Relaxed surfaces of InAl3As4 (I-42m)

Miller indices refer to the conventional cell with roughly a = 5.8 Å, c = 23.0 Å. A slab's termination, or an adsorbate's site, needn't be the most stable one. Unless it was free, the lattice is the bulk crystal's, which may come from another functional.

A (110) slab (18 Al, 24 As and 6 In atoms), relaxed in r2SCAN+rVV10 with the first 16 atoms held:
48
Lattice="8.1526 0 0 -4.0763 11.5088 0 0 0 24.6599" pbc="T T F"
Al 0 2.843 11.246
In 4.076 2.922 11.246
As 1.909 4.379 11.246
As 6.244 4.379 11.246
In 0 8.587 11.246
Al 4.076 8.666 11.246
As -2.107 10.129 11.246
As 2.107 10.129 11.246
As 0 1.379 13.216
As 4.076 7.129 13.155
Al 2.038 0 13.284
Al 6.114 0 13.284
Al -2.038 5.754 13.284
Al 2.038 5.754 13.284
As 4.076 1.379 13.353
As 0 7.129 13.414
As 2.159 4.549 6.983
As 5.994 4.549 6.983
As -1.951 10.301 6.981
As 1.951 10.301 6.981
In 0 3.279 7.592
In 4.076 8.978 7.595
Al 4.076 3.279 7.669
Al 0 9.072 7.656
As 4.076 1.353 9.127
Al 2.041 5.712 9.146
Al 6.112 5.712 9.146
As 0 7.105 9.061
Al -2.035 11.464 9.146
Al 2.035 11.464 9.146
As 0 1.333 9.294
As 4.076 7.086 9.357
As 2.146 4.339 15.299
As 6.007 4.339 15.299
As -1.96 10.087 15.299
As 1.96 10.087 15.299
In 0 2.836 15.429
Al 4.076 2.819 15.393
In 4.076 8.545 15.413
Al 0 8.601 15.407
Al 2.056 0.394 16.903
Al 6.097 0.394 16.903
Al -2.066 6.151 16.908
Al 2.066 6.151 16.908
As 4.076 1.6 17.529
As 0 7.307 17.5
As 0 1.431 17.686
As 4.076 7.236 17.729

A (104) slab (30 Al, 40 As and 10 In atoms), relaxed in r2SCAN+rVV10:
80
Lattice="5.7648 0 0 0 32.5812 0 0 0 22.7044" pbc="T T F"
As 1.326 8.229 6.893
As 1.629 4.254 6.989
As 1.353 16.261 7.001
As 1.542 32.483 7.011
As 1.541 12.249 7.134
As 1.563 24.229 7.116
As 1.571 28.576 7.062
As 1.497 20.286 7.202
In 0.312 2.103 7.618
Al 0.323 6.172 7.673
Al 0.307 10.254 7.735
In 0.293 26.412 7.674
Al 0.318 30.53 7.733
Al 0.306 14.227 7.79
Al 0.3 18.281 7.796
Al 0.309 22.293 7.843
In 2.735 8.153 9.141
Al 2.746 4.095 9.184
Al 2.738 28.488 9.228
As 4.133 30.531 9.17
Al 2.746 32.573 9.153
As 4.111 2.038 9.318
As 4.27 6.032 9.271
As 4.256 10.274 9.333
Al 2.748 12.219 9.281
In 2.719 16.292 9.283
Al 2.748 20.321 9.317
As 4.117 22.371 9.269
Al 2.731 24.409 9.278
As 4.246 14.166 9.383
As 4.277 18.397 9.404
As 4.122 26.448 9.389
As 1.277 4.104 11.195
As 1.449 0.129 11.266
Al 5.65 2.057 11.256
Al 5.652 6.136 11.302
As 1.318 12.194 11.319
As 1.401 28.421 11.326
In 5.665 30.58 11.309
As 1.318 8.148 11.385
Al 5.662 10.171 11.352
Al 5.652 14.205 11.402
Al 5.65 18.284 11.449
As 1.449 20.213 11.438
In 5.665 22.342 11.396
As 1.401 24.501 11.378
Al 5.634 26.461 11.352
As 1.277 16.237 11.51
As 4.277 1.945 13.3
As 4.246 6.175 13.321
As 4.122 26.475 13.315
Al 2.748 0.02 13.388
In 2.719 4.05 13.421
Al 2.748 8.123 13.423
As 4.256 10.068 13.372
As 4.27 14.309 13.434
As 4.111 18.304 13.387
Al 2.731 28.513 13.426
As 4.117 30.552 13.436
Al 2.746 16.246 13.521
As 4.133 22.392 13.534
Al 2.738 24.435 13.477
In 2.735 12.188 13.563
Al 2.746 20.349 13.551
Al 0.3 2.06 14.909
Al 0.306 6.114 14.914
Al 0.309 30.629 14.862
Al 0.307 10.087 14.97
Al 0.323 14.169 15.032
Al 0.318 22.393 14.972
In 0.293 26.511 15.031
In 0.312 18.239 15.087
As 1.497 0.056 15.503
As 1.541 8.093 15.571
As 1.571 24.346 15.642
As 1.563 28.694 15.589
As 1.353 4.081 15.703
As 1.629 16.087 15.716
As 1.542 20.44 15.693
As 1.326 12.112 15.812

A (103) slab (18 Al, 24 As and 6 In atoms), relaxed in r2SCAN+rVV10 with the first 18 atoms held:
48
Lattice="5.7648 0 0 -2.8824 14.3954 0 0 0 27.902" pbc="T T F"
In 0 2.336 11.514
As 1.49 0.208 11.779
Al 2.882 12.664 12.064
As -1.393 10.725 12.348
In 2.882 8.597 12.613
As 4.415 6.511 12.962
Al 2.882 4.601 13.216
As 4.232 2.581 13.615
Al 2.882 0.542 13.772
As 1.393 12.93 14.006
Al 0 10.933 14.368
As 1.393 8.935 14.73
Al 0 6.928 14.965
As 1.35 4.889 15.121
Al 0 2.869 15.52
As 1.532 0.959 15.774
In 2.882 13.269 16.123
As -1.393 11.14 16.388
As 1.553 0.072 7.535
As 0.723 4.465 7.493
Al 0.216 2.084 8.062
As -1.124 10.037 8.082
In 3.251 12.269 8.36
As 4.564 5.769 8.871
Al 3.451 8.112 8.914
Al 2.666 4.174 9.132
As 4.031 2.103 9.435
Al 2.777 0.031 9.692
As 1.338 12.43 10.097
Al -0.002 10.356 10.274
As 1.45 8.276 10.384
Al 0.043 6.288 10.962
As 1.541 4.429 11.242
Al 2.871 9.21 16.662
As 4.313 7.241 16.894
In 2.709 5.22 17.404
As 4.33 3.102 17.526
Al 2.862 1.161 17.894
As 1.35 13.53 18.216
Al 0.044 11.465 18.467
As 1.466 9.428 18.657
Al -0.051 7.477 18.92
Al 0.349 3.371 19.142
As 1.313 5.532 19.647
Al -2.431 13.684 19.618
As 1.568 1.436 19.956
In 3.819 9.307 19.999
As -1.204 11.818 20.535

A (105) slab (18 Al, 24 As and 6 In atoms), relaxed in r2SCAN+rVV10 with the first 18 atoms held:
48
Lattice="5.7648 0 0 -2.8824 18.4433 0 0 0 24.8561" pbc="T T F"
In 0 8.035 10.492
As 1.49 10.162 10.767
Al 0 12.111 10.976
As 1.49 14.06 11.185
In 0 16.187 11.461
As 1.532 18.294 11.643
Al 2.882 1.763 11.875
As 4.232 3.819 11.994
Al 2.882 5.832 12.352
As 4.275 7.834 12.627
Al 2.882 9.859 12.775
As -1.49 11.883 12.923
Al 2.882 13.885 13.198
As -1.532 15.899 13.556
Al 2.882 17.954 13.674
As 1.532 1.424 13.906
In 0 3.531 14.089
As 1.49 5.657 14.365
As 1.513 18.244 7.389
As 0.723 13.826 7.462
As 4.574 4.271 7.813
Al 0.21 16.229 7.973
In 3.236 2.028 8.186
As 4.412 8.261 8.174
Al 3.312 6.142 8.718
As -1.216 12.533 8.866
Al 3.366 10.22 9.083
Al 2.673 14.173 9.102
As -1.733 16.255 9.348
Al 2.769 18.326 9.52
As 1.302 1.886 9.921
Al -0.059 3.957 9.99
As 1.489 5.886 10.302
Al -0.018 7.592 14.653
As 1.466 9.559 14.755
In -0.026 11.68 15.167
As 1.519 13.791 15.219
Al 0.065 15.751 15.547
As 1.5 17.792 15.686
Al 2.945 1.344 15.914
Al 3.334 5.412 15.949
Al 3.303 9.458 16.35
As 4.37 3.303 16.426
As 4.514 7.39 16.763
Al 3.352 13.616 16.819
In -1.877 17.975 17.044
As -1.462 11.425 17.364
As -1.109 15.456 17.667
